Relaxed structures from a DFT study of Ag at the (10-11)[1-210] symmetric tilt grain boundary in hcp Ru

They can include metastable forms and reference structures, such as a clean host or a free molecule. Learned potentials proposed many of the starting structures, and made any amorphous part.

A slab (1 Ag and 139 Ru atoms), relaxed in r2SCAN with the first 20 atoms held:
140
Lattice="6.7603 -4.8633 0 6.7603 4.8633 0 0 0 39.89" pbc="T T F"
Ru 7.432 -4.081 17.035
Ru 3.376 0.782 17.035
Ru 6.08 0.782 17.035
Ru 8.784 0.782 17.035
Ru 11.488 0.782 17.035
Ru 6.08 -2.662 18.92
Ru 8.784 -2.662 18.92
Ru 2.024 -0.418 18.92
Ru 4.728 -0.418 18.92
Ru 7.432 -0.418 18.92
Ru 10.136 -0.418 18.92
Ru 12.84 -0.418 18.92
Ru 4.728 2.201 18.92
Ru 7.432 2.201 18.92
Ru 10.136 2.201 18.92
Ru 7.432 -4.086 20.806
Ru 3.376 0.777 20.806
Ru 6.08 0.777 20.806
Ru 8.784 0.777 20.806
Ru 11.488 0.777 20.806
Ru 2.024 -0.717 6.504
Ru 4.728 -0.717 6.504
Ru 7.432 -0.717 6.504
Ru 10.136 -0.717 6.504
Ru 6.08 4.147 6.504
Ru 4.727 -3.374 6.784
Ru 7.431 -3.374 6.784
Ru 3.375 1.489 6.784
Ru 6.079 1.489 6.784
Ru 8.783 1.489 6.784
Ru 3.375 -1.839 8.44
Ru 6.079 -1.839 8.44
Ru 8.783 -1.839 8.44
Ru 4.727 3.024 8.44
Ru 7.431 3.024 8.44
Ru 2.022 0.398 8.765
Ru 4.726 0.398 8.765
Ru 7.43 0.398 8.765
Ru 10.134 0.398 8.765
Ru 12.838 0.398 8.765
Ru 4.727 -2.984 10.515
Ru 7.431 -2.984 10.515
Ru 3.375 1.88 10.515
Ru 6.079 1.88 10.515
Ru 8.783 1.88 10.515
Ru 3.376 -0.74 10.854
Ru 6.08 -0.74 10.854
Ru 8.784 -0.74 10.854
Ru 11.488 -0.74 10.854
Ru 7.432 4.123 10.854
Ru 6.08 -4.108 12.553
Ru 2.024 0.755 12.553
Ru 4.728 0.756 12.553
Ru 7.432 0.756 12.553
Ru 10.136 0.756 12.553
Ru 4.727 -1.864 12.904
Ru 7.432 -1.864 12.904
Ru 10.136 -1.864 12.904
Ru 6.079 2.999 12.904
Ru 8.784 2.999 12.904
Ru 0.671 -0.38 14.626
Ru 3.375 -0.38 14.626
Ru 6.08 -0.38 14.626
Ru 8.784 -0.38 14.626
Ru 11.488 -0.38 14.626
Ru 6.08 -2.996 14.942
Ru 8.784 -2.996 14.942
Ru 4.728 1.867 14.942
Ru 7.432 1.867 14.942
Ru 10.136 1.867 14.942
Ru 4.727 -1.507 16.642
Ru 7.431 -1.507 16.642
Ru 10.136 -1.507 16.642
Ru 6.079 3.356 16.642
Ru 8.783 3.356 16.642
Ru 4.727 -1.509 21.198
Ru 7.432 -1.508 21.198
Ru 10.136 -1.509 21.198
Ru 6.079 3.354 21.197
Ru 8.784 3.354 21.197
Ru 6.08 -2.998 22.895
Ru 8.785 -2.998 22.895
Ru 4.728 1.863 22.897
Ru 7.432 1.864 22.898
Ru 10.136 1.863 22.896
Ru 0.671 -0.381 23.218
Ru 3.376 -0.383 23.217
Ru 6.08 -0.382 23.217
Ru 8.784 -0.382 23.217
Ru 11.488 -0.383 23.217
Ru 4.728 -1.869 24.938
Ru 7.432 -1.868 24.938
Ru 10.135 -1.869 24.938
Ru 6.08 2.994 24.937
Ru 8.784 2.994 24.937
Ru 6.078 -4.113 25.281
Ru 2.024 0.751 25.281
Ru 4.728 0.753 25.285
Ru 7.431 0.752 25.284
Ru 10.135 0.752 25.285
Ru 3.376 -0.742 26.993
Ru 6.078 -0.741 26.991
Ru 8.785 -0.741 26.991
Ru 11.487 -0.742 26.993
Ru 7.432 4.124 26.986
Ru 4.726 -2.986 27.333
Ru 7.432 -2.991 27.337
Ru 3.377 1.877 27.333
Ru 6.081 1.88 27.331
Ru 8.782 1.88 27.331
Ru 2.025 0.393 29.033
Ru 4.73 0.379 29.037
Ru 7.431 0.384 29.035
Ru 10.134 0.378 29.036
Ru 12.838 0.393 29.033
Ru 3.362 -1.852 29.394
Ru 6.084 -1.865 29.383
Ru 8.778 -1.864 29.383
Ru 4.739 3.011 29.393
Ru 7.431 3.006 29.385
Ru 4.735 -3.345 31.125
Ru 7.431 -3.327 31.118
Ru 3.364 1.517 31.126
Ru 6.076 1.51 31.121
Ru 8.785 1.51 31.12
Ru 2.027 -0.726 31.425
Ru 7.431 -0.725 31.444
Ru 6.076 4.137 31.425
Ru 4.724 -0.724 31.452
Ru 10.139 -0.725 31.452
Ru 3.346 -2.211 33.1
Ru 6.083 -2.25 33.102
Ru 8.78 -2.25 33.104
Ru 7.432 2.511 33.12
Ru 4.756 2.653 33.1
Ru 3.426 0.416 33.393
Ru 6.048 0.392 33.374
Ru 8.814 0.392 33.374
Ru 11.438 0.417 33.392
Ag 0.671 0.278 33.805

A slab (1 Ag and 140 Ru atoms), relaxed in r2SCAN with the first 20 atoms held:
141
Lattice="6.7603 -4.8633 0 6.7603 4.8633 0 0 0 39.89" pbc="T T F"
Ru 7.432 -4.081 17.035
Ru 3.376 0.782 17.035
Ru 6.08 0.782 17.035
Ru 8.784 0.782 17.035
Ru 11.488 0.782 17.035
Ru 6.08 -2.662 18.92
Ru 8.784 -2.662 18.92
Ru 2.024 -0.418 18.92
Ru 4.728 -0.418 18.92
Ru 7.432 -0.418 18.92
Ru 10.136 -0.418 18.92
Ru 12.84 -0.418 18.92
Ru 4.728 2.201 18.92
Ru 7.432 2.201 18.92
Ru 10.136 2.201 18.92
Ru 7.432 -4.086 20.806
Ru 3.376 0.777 20.806
Ru 6.08 0.777 20.806
Ru 8.784 0.777 20.806
Ru 11.488 0.777 20.806
Ru 2.024 -0.717 6.504
Ru 4.728 -0.717 6.504
Ru 7.432 -0.717 6.504
Ru 10.136 -0.717 6.504
Ru 6.08 4.147 6.504
Ru 4.727 -3.374 6.784
Ru 7.431 -3.374 6.784
Ru 3.375 1.489 6.784
Ru 6.079 1.489 6.784
Ru 8.783 1.489 6.784
Ru 3.375 -1.839 8.441
Ru 6.079 -1.839 8.441
Ru 8.783 -1.839 8.441
Ru 4.727 3.024 8.441
Ru 7.431 3.024 8.441
Ru 2.022 0.398 8.765
Ru 4.726 0.398 8.765
Ru 7.43 0.398 8.765
Ru 10.134 0.398 8.765
Ru 12.838 0.398 8.765
Ru 4.727 -2.984 10.516
Ru 7.431 -2.984 10.516
Ru 3.375 1.88 10.516
Ru 6.079 1.88 10.516
Ru 8.783 1.88 10.516
Ru 3.376 -0.74 10.855
Ru 6.08 -0.74 10.855
Ru 8.784 -0.74 10.855
Ru 11.488 -0.74 10.855
Ru 7.432 4.123 10.855
Ru 6.08 -4.108 12.553
Ru 2.024 0.755 12.553
Ru 4.728 0.756 12.553
Ru 7.432 0.756 12.553
Ru 10.136 0.756 12.553
Ru 4.728 -1.864 12.904
Ru 7.432 -1.864 12.904
Ru 10.136 -1.864 12.904
Ru 6.08 2.999 12.904
Ru 8.784 2.999 12.904
Ru 0.672 -0.38 14.626
Ru 3.376 -0.38 14.626
Ru 6.08 -0.38 14.626
Ru 8.784 -0.38 14.626
Ru 11.488 -0.38 14.626
Ru 6.08 -2.996 14.942
Ru 8.784 -2.996 14.942
Ru 4.728 1.867 14.942
Ru 7.432 1.867 14.942
Ru 10.136 1.867 14.942
Ru 4.727 -1.507 16.642
Ru 7.431 -1.507 16.642
Ru 10.136 -1.507 16.642
Ru 6.079 3.356 16.642
Ru 8.784 3.356 16.642
Ru 4.727 -1.509 21.198
Ru 7.432 -1.508 21.198
Ru 10.136 -1.508 21.198
Ru 6.079 3.355 21.198
Ru 8.784 3.354 21.197
Ru 6.08 -2.999 22.896
Ru 8.784 -2.999 22.897
Ru 4.728 1.864 22.896
Ru 7.432 1.865 22.896
Ru 10.136 1.865 22.896
Ru 0.672 -0.382 23.218
Ru 3.375 -0.382 23.218
Ru 6.08 -0.382 23.217
Ru 8.784 -0.382 23.217
Ru 11.488 -0.382 23.217
Ru 4.728 -1.869 24.938
Ru 7.432 -1.869 24.938
Ru 10.136 -1.869 24.938
Ru 6.08 2.994 24.938
Ru 8.784 2.994 24.938
Ru 6.08 -4.112 25.283
Ru 2.023 0.75 25.282
Ru 4.727 0.751 25.282
Ru 7.432 0.751 25.282
Ru 10.135 0.751 25.282
Ru 3.376 -0.742 26.991
Ru 6.08 -0.741 26.99
Ru 8.784 -0.74 26.991
Ru 11.488 -0.741 26.99
Ru 7.432 4.121 26.991
Ru 4.728 -2.987 27.334
Ru 7.431 -2.987 27.336
Ru 3.376 1.877 27.336
Ru 6.079 1.877 27.334
Ru 8.784 1.878 27.334
Ru 2.023 0.381 29.04
Ru 4.729 0.381 29.038
Ru 7.432 0.383 29.036
Ru 10.135 0.382 29.036
Ru 12.839 0.381 29.039
Ru 3.376 -1.86 29.38
Ru 6.083 -1.863 29.373
Ru 8.783 -1.865 29.378
Ru 4.723 3 29.373
Ru 7.43 3.003 29.38
Ru 4.729 -3.334 31.129
Ru 7.426 -3.339 31.126
Ru 3.378 1.524 31.126
Ru 6.075 1.529 31.129
Ru 8.782 1.519 31.125
Ru 7.424 -0.714 31.445
Ru 10.142 -0.713 31.445
Ru 2.023 -0.719 31.451
Ru 4.727 -0.714 31.455
Ru 6.079 4.149 31.455
Ru 6.078 -2.251 33.12
Ru 3.374 -2.248 33.109
Ru 8.783 -2.217 33.079
Ru 4.728 2.611 33.121
Ru 7.432 2.616 33.108
Ru 0.652 0.392 33.399
Ru 3.394 0.391 33.399
Ru 6.083 0.408 33.389
Ru 8.783 0.412 33.389
Ru 11.485 0.408 33.388
Ag 8.786 -3.277 35.514

A slab (1 Ag and 139 Ru atoms), relaxed in r2SCAN with the first 20 atoms held:
140
Lattice="6.7603 -4.8633 0 6.7603 4.8633 0 0 0 39.89" pbc="T T F"
Ru 7.432 -4.081 17.035
Ru 3.376 0.782 17.035
Ru 6.08 0.782 17.035
Ru 8.784 0.782 17.035
Ru 11.488 0.782 17.035
Ru 6.08 -2.662 18.92
Ru 8.784 -2.662 18.92
Ru 2.024 -0.418 18.92
Ru 4.728 -0.418 18.92
Ru 7.432 -0.418 18.92
Ru 10.136 -0.418 18.92
Ru 12.84 -0.418 18.92
Ru 4.728 2.201 18.92
Ru 7.432 2.201 18.92
Ru 10.136 2.201 18.92
Ru 7.432 -4.086 20.806
Ru 3.376 0.777 20.806
Ru 6.08 0.777 20.806
Ru 8.784 0.777 20.806
Ru 11.488 0.777 20.806
Ru 2.024 -0.717 6.503
Ru 4.728 -0.717 6.503
Ru 7.432 -0.717 6.503
Ru 10.136 -0.717 6.503
Ru 6.08 4.146 6.503
Ru 4.727 -3.374 6.782
Ru 7.431 -3.374 6.782
Ru 3.375 1.489 6.782
Ru 6.079 1.489 6.782
Ru 8.783 1.489 6.782
Ru 3.375 -1.839 8.439
Ru 6.079 -1.839 8.439
Ru 8.783 -1.839 8.439
Ru 4.727 3.024 8.439
Ru 7.431 3.024 8.439
Ru 2.022 0.398 8.764
Ru 4.726 0.398 8.764
Ru 7.43 0.398 8.764
Ru 10.134 0.398 8.764
Ru 12.838 0.398 8.764
Ru 4.727 -2.984 10.515
Ru 7.431 -2.984 10.515
Ru 3.375 1.879 10.515
Ru 6.079 1.879 10.515
Ru 8.783 1.879 10.515
Ru 3.376 -0.74 10.854
Ru 6.08 -0.74 10.854
Ru 8.784 -0.74 10.854
Ru 11.488 -0.74 10.854
Ru 7.432 4.123 10.854
Ru 6.08 -4.108 12.552
Ru 2.024 0.755 12.552
Ru 4.728 0.755 12.552
Ru 7.432 0.755 12.552
Ru 10.136 0.755 12.552
Ru 4.728 -1.864 12.903
Ru 7.432 -1.864 12.903
Ru 10.136 -1.864 12.903
Ru 6.08 2.999 12.903
Ru 8.784 2.999 12.903
Ru 0.671 -0.38 14.626
Ru 3.376 -0.38 14.626
Ru 6.08 -0.38 14.626
Ru 8.784 -0.38 14.626
Ru 11.488 -0.38 14.626
Ru 6.08 -2.996 14.942
Ru 8.784 -2.996 14.942
Ru 4.728 1.867 14.941
Ru 7.432 1.867 14.941
Ru 10.136 1.867 14.941
Ru 4.727 -1.507 16.642
Ru 7.432 -1.507 16.642
Ru 10.136 -1.507 16.642
Ru 6.079 3.356 16.642
Ru 8.783 3.356 16.642
Ru 4.728 -1.508 21.198
Ru 7.431 -1.508 21.198
Ru 10.136 -1.509 21.198
Ru 6.08 3.354 21.198
Ru 8.784 3.354 21.198
Ru 6.081 -2.998 22.898
Ru 8.784 -2.999 22.896
Ru 4.728 1.864 22.897
Ru 7.433 1.864 22.897
Ru 10.137 1.864 22.896
Ru 0.671 -0.383 23.218
Ru 3.375 -0.382 23.217
Ru 6.08 -0.382 23.218
Ru 8.785 -0.382 23.217
Ru 11.489 -0.383 23.218
Ru 4.728 -1.869 24.937
Ru 7.433 -1.869 24.937
Ru 10.138 -1.869 24.939
Ru 6.08 2.995 24.94
Ru 8.783 2.995 24.939
Ru 6.08 -4.113 25.283
Ru 2.024 0.751 25.283
Ru 4.727 0.751 25.285
Ru 7.432 0.751 25.285
Ru 10.136 0.752 25.283
Ru 3.375 -0.741 26.991
Ru 6.08 -0.745 27
Ru 8.786 -0.741 26.991
Ru 11.485 -0.74 26.986
Ru 7.436 4.123 26.986
Ru 4.728 -2.982 27.332
Ru 7.433 -2.982 27.332
Ru 3.373 1.875 27.336
Ru 6.081 1.873 27.337
Ru 8.787 1.875 27.336
Ru 4.729 0.376 29.036
Ru 7.432 0.376 29.037
Ru 12.841 0.379 29.031
Ru 2.013 0.397 29.058
Ru 10.147 0.398 29.058
Ru 3.374 -1.856 29.385
Ru 6.08 -1.87 29.39
Ru 8.786 -1.856 29.385
Ru 4.727 2.999 29.372
Ru 7.432 2.998 29.372
Ru 4.735 -3.355 31.11
Ru 7.424 -3.355 31.111
Ru 3.381 1.512 31.125
Ru 6.079 1.515 31.105
Ru 8.778 1.511 31.124
Ru 4.744 -0.702 31.45
Ru 7.416 -0.703 31.449
Ru 6.079 4.146 31.425
Ru 2.027 -0.727 31.453
Ru 10.133 -0.727 31.452
Ru 3.342 -2.286 33.107
Ru 8.819 -2.285 33.107
Ru 4.704 2.626 33.099
Ru 7.456 2.627 33.098
Ru 0.635 0.354 33.396
Ru 3.392 0.385 33.389
Ru 8.768 0.385 33.389
Ru 11.526 0.353 33.397
Ru 6.081 0.512 33.38
Ag 6.08 -2.147 33.568

A slab (140 Ru atoms), relaxed in r2SCAN with the first 20 atoms held:
140
Lattice="6.7603 -4.8633 0 6.7603 4.8633 0 0 0 39.89" pbc="T T F"
Ru 7.432 -4.081 17.035
Ru 3.376 0.782 17.035
Ru 6.08 0.782 17.035
Ru 8.784 0.782 17.035
Ru 11.488 0.782 17.035
Ru 6.08 -2.662 18.92
Ru 8.784 -2.662 18.92
Ru 2.024 -0.418 18.92
Ru 4.728 -0.418 18.92
Ru 7.432 -0.418 18.92
Ru 10.136 -0.418 18.92
Ru 12.84 -0.418 18.92
Ru 4.728 2.201 18.92
Ru 7.432 2.201 18.92
Ru 10.136 2.201 18.92
Ru 7.432 -4.086 20.806
Ru 3.376 0.777 20.806
Ru 6.08 0.777 20.806
Ru 8.784 0.777 20.806
Ru 11.488 0.777 20.806
Ru 2.025 -0.714 6.506
Ru 4.729 -0.715 6.506
Ru 7.433 -0.715 6.506
Ru 10.137 -0.714 6.506
Ru 6.081 4.147 6.506
Ru 4.729 -3.373 6.786
Ru 7.432 -3.373 6.786
Ru 3.376 1.491 6.786
Ru 6.08 1.49 6.786
Ru 8.784 1.491 6.786
Ru 3.376 -1.838 8.442
Ru 6.08 -1.838 8.443
Ru 8.784 -1.838 8.442
Ru 4.728 3.025 8.442
Ru 7.432 3.025 8.442
Ru 2.023 0.399 8.767
Ru 4.727 0.399 8.767
Ru 7.431 0.399 8.767
Ru 10.135 0.399 8.767
Ru 12.839 0.399 8.767
Ru 4.728 -2.982 10.517
Ru 7.432 -2.982 10.517
Ru 3.376 1.881 10.517
Ru 6.08 1.881 10.517
Ru 8.784 1.881 10.517
Ru 3.376 -0.739 10.856
Ru 6.081 -0.739 10.856
Ru 8.785 -0.739 10.856
Ru 11.489 -0.739 10.856
Ru 7.433 4.125 10.856
Ru 6.08 -4.107 12.554
Ru 2.024 0.756 12.554
Ru 4.728 0.757 12.554
Ru 7.433 0.756 12.554
Ru 10.137 0.756 12.554
Ru 4.728 -1.863 12.905
Ru 7.432 -1.863 12.905
Ru 10.136 -1.863 12.905
Ru 6.08 3 12.905
Ru 8.784 3 12.905
Ru 0.672 -0.379 14.627
Ru 3.376 -0.379 14.627
Ru 6.08 -0.379 14.627
Ru 8.784 -0.379 14.627
Ru 11.488 -0.379 14.627
Ru 6.08 -2.996 14.942
Ru 8.784 -2.996 14.942
Ru 4.728 1.868 14.942
Ru 7.432 1.868 14.942
Ru 10.136 1.868 14.942
Ru 4.728 -1.507 16.642
Ru 7.432 -1.507 16.642
Ru 10.136 -1.507 16.642
Ru 6.08 3.356 16.642
Ru 8.784 3.356 16.642
Ru 4.728 -1.509 21.197
Ru 7.432 -1.509 21.197
Ru 10.136 -1.509 21.197
Ru 6.08 3.354 21.197
Ru 8.784 3.354 21.197
Ru 6.081 -3 22.896
Ru 8.785 -3 22.896
Ru 4.729 1.864 22.896
Ru 7.433 1.864 22.896
Ru 10.137 1.864 22.896
Ru 0.672 -0.383 23.217
Ru 3.376 -0.383 23.217
Ru 6.08 -0.383 23.217
Ru 8.784 -0.383 23.217
Ru 11.488 -0.383 23.217
Ru 4.728 -1.87 24.937
Ru 7.432 -1.87 24.937
Ru 10.137 -1.87 24.937
Ru 6.08 2.993 24.937
Ru 8.784 2.993 24.937
Ru 6.08 -4.113 25.281
Ru 2.024 0.75 25.281
Ru 4.728 0.75 25.281
Ru 7.432 0.75 25.281
Ru 10.136 0.75 25.281
Ru 3.376 -0.742 26.989
Ru 6.081 -0.742 26.989
Ru 8.785 -0.742 26.989
Ru 11.489 -0.742 26.989
Ru 7.433 4.121 26.989
Ru 4.728 -2.988 27.333
Ru 7.433 -2.988 27.333
Ru 3.376 1.875 27.333
Ru 6.08 1.875 27.333
Ru 8.785 1.875 27.333
Ru 2.025 0.381 29.036
Ru 4.729 0.381 29.036
Ru 7.433 0.381 29.036
Ru 10.137 0.381 29.036
Ru 12.841 0.381 29.036
Ru 3.376 -1.863 29.377
Ru 6.08 -1.863 29.377
Ru 8.784 -1.863 29.377
Ru 4.728 3.001 29.377
Ru 7.432 3.001 29.377
Ru 4.727 -3.344 31.125
Ru 7.431 -3.344 31.125
Ru 3.375 1.519 31.125
Ru 6.079 1.519 31.125
Ru 8.783 1.519 31.125
Ru 2.024 -0.718 31.449
Ru 4.728 -0.718 31.449
Ru 7.432 -0.718 31.449
Ru 10.136 -0.718 31.449
Ru 6.08 4.145 31.449
Ru 3.376 -2.254 33.106
Ru 6.08 -2.254 33.106
Ru 8.784 -2.254 33.106
Ru 4.728 2.609 33.106
Ru 7.432 2.609 33.106
Ru 0.673 0.403 33.386
Ru 3.377 0.403 33.386
Ru 6.081 0.403 33.386
Ru 8.785 0.403 33.386
Ru 11.489 0.403 33.386
